Relaxed structures: Mg2HgZn2S5

In Mg2HgZn2S5 at 1.5 GPa, every Zn atom was replaced by Be or Cd. Each began in the structure of Mg2HgZn2S5, and the atoms and the lattice relaxed at 1.5 GPa within its symmetry.

Mg2HgZn2S5 (I-4m2), at 1.5 GPa, relaxed in LDA (Quantum ESPRESSO):
{"group": "I-4m2", "cell": {"a": 3.857, "c": 27.639}, "sites": [["Hg", "2a", 0, 0, 0], ["Mg", "4e", 0, 0, 0.1987], ["S", "2c", 0, 0.5, 0.25], ["S", "4f", 0, 0.5, 0.057], ["S", "4f", 0, 0.5, 0.6474], ["Zn", "4e", 0, 0, 0.3981]]}

Mg2HgZn2S5 (I-4m2), at 1.5 GPa, relaxed in MS-PBEl (VASP):
{"group": "I-4m2", "cell": {"a": 3.95, "c": 28.143}, "sites": [["Hg", "2a", 0, 0, 0], ["Mg", "4e", 0, 0, 0.199], ["S", "2c", 0, 0.5, 0.25], ["S", "4f", 0, 0.5, 0.0567], ["S", "4f", 0, 0.5, 0.6481], ["Zn", "4e", 0, 0, 0.398]]}

Mg2HgZn2S5 (I-4m2), at 1.5 GPa, relaxed in r2SCAN+rVV10 (VASP):
{"group": "I-4m2", "cell": {"a": 3.902, "c": 27.963}, "sites": [["Hg", "2a", 0, 0, 0], ["Mg", "4e", 0, 0, 0.1991], ["S", "2c", 0, 0.5, 0.25], ["S", "4f", 0, 0.5, 0.0575], ["S", "4f", 0, 0.5, 0.6484], ["Zn", "4e", 0, 0, 0.3975]]}

Mg2HgBe2S5 (I-4m2), at 1.5 GPa, relaxed in r2SCAN (our DFT code):
{"group": "I-4m2", "cell": {"a": 3.715, "c": 27.864}, "sites": [["Be", "4e", 0, 0, 0.3997], ["Hg", "2a", 0, 0, 0], ["Mg", "4e", 0, 0, 0.1955], ["S", "2c", 0, 0.5, 0.25], ["S", "4f", 0, 0.5, 0.0614], ["S", "4f", 0, 0.5, 0.6405]]}

Mg2HgBe2S5 (I-4m2), at 1.5 GPa, relaxed in PBEsol (our DFT code):
{"group": "I-4m2", "cell": {"a": 3.693, "c": 27.73}, "sites": [["Be", "4e", 0, 0, 0.4005], ["Hg", "2a", 0, 0, 0], ["Mg", "4e", 0, 0, 0.1949], ["S", "2c", 0, 0.5, 0.25], ["S", "4f", 0, 0.5, 0.061], ["S", "4f", 0, 0.5, 0.6394]]}

Mg2HgBe2S5 (I-4m2), at 1.5 GPa, relaxed in MS-PBEl (VASP):
{"group": "I-4m2", "cell": {"a": 3.736, "c": 27.981}, "sites": [["Be", "4e", 0, 0, 0.4], ["Hg", "2a", 0, 0, 0], ["Mg", "4e", 0, 0, 0.1954], ["S", "2c", 0, 0.5, 0.25], ["S", "4f", 0, 0.5, 0.0611], ["S", "4f", 0, 0.5, 0.6403]]}

Mg2HgCd2S5 (I-4m2), at 1.5 GPa, relaxed in r2SCAN (our DFT code):
{"group": "I-4m2", "cell": {"a": 4.079, "c": 28.634}, "sites": [["Cd", "4e", 0, 0, 0.3954], ["Hg", "2a", 0, 0, 0], ["Mg", "4e", 0, 0, 0.2031], ["S", "2c", 0, 0.5, 0.25], ["S", "4f", 0, 0.5, 0.0529], ["S", "4f", 0, 0.5, 0.6565]]}

Mg2HgCd2S5 (I-4m2), at 1.5 GPa, relaxed in PBEsol (our DFT code):
{"group": "I-4m2", "cell": {"a": 4.062, "c": 28.344}, "sites": [["Cd", "4e", 0, 0, 0.396], ["Hg", "2a", 0, 0, 0], ["Mg", "4e", 0, 0, 0.2026], ["S", "2c", 0, 0.5, 0.25], ["S", "4f", 0, 0.5, 0.0526], ["S", "4f", 0, 0.5, 0.6556]]}

Mg2HgCd2S5 (I-4m2), at 1.5 GPa, relaxed in LDA (Quantum ESPRESSO):
{"group": "I-4m2", "cell": {"a": 4.026, "c": 28.036}, "sites": [["Cd", "4e", 0, 0, 0.3958], ["Hg", "2a", 0, 0, 0], ["Mg", "4e", 0, 0, 0.2027], ["S", "2c", 0, 0.5, 0.25], ["S", "4f", 0, 0.5, 0.0528], ["S", "4f", 0, 0.5, 0.6558]]}

Mg2HgCd2S5 (I-4m2), at 1.5 GPa, relaxed in MS-PBEl (VASP):
{"group": "I-4m2", "cell": {"a": 4.108, "c": 28.795}, "sites": [["Cd", "4e", 0, 0, 0.3955], ["Hg", "2a", 0, 0, 0], ["Mg", "4e", 0, 0, 0.203], ["S", "2c", 0, 0.5, 0.25], ["S", "4f", 0, 0.5, 0.0526], ["S", "4f", 0, 0.5, 0.6565]]}

Mg2HgCd2S5 (I-4m2), at 1.5 GPa, relaxed in r2SCAN+rVV10 (VASP):
{"group": "I-4m2", "cell": {"a": 4.067, "c": 28.523}, "sites": [["Cd", "4e", 0, 0, 0.3952], ["Hg", "2a", 0, 0, 0], ["Mg", "4e", 0, 0, 0.2033], ["S", "2c", 0, 0.5, 0.25], ["S", "4f", 0, 0.5, 0.0531], ["S", "4f", 0, 0.5, 0.657]]}
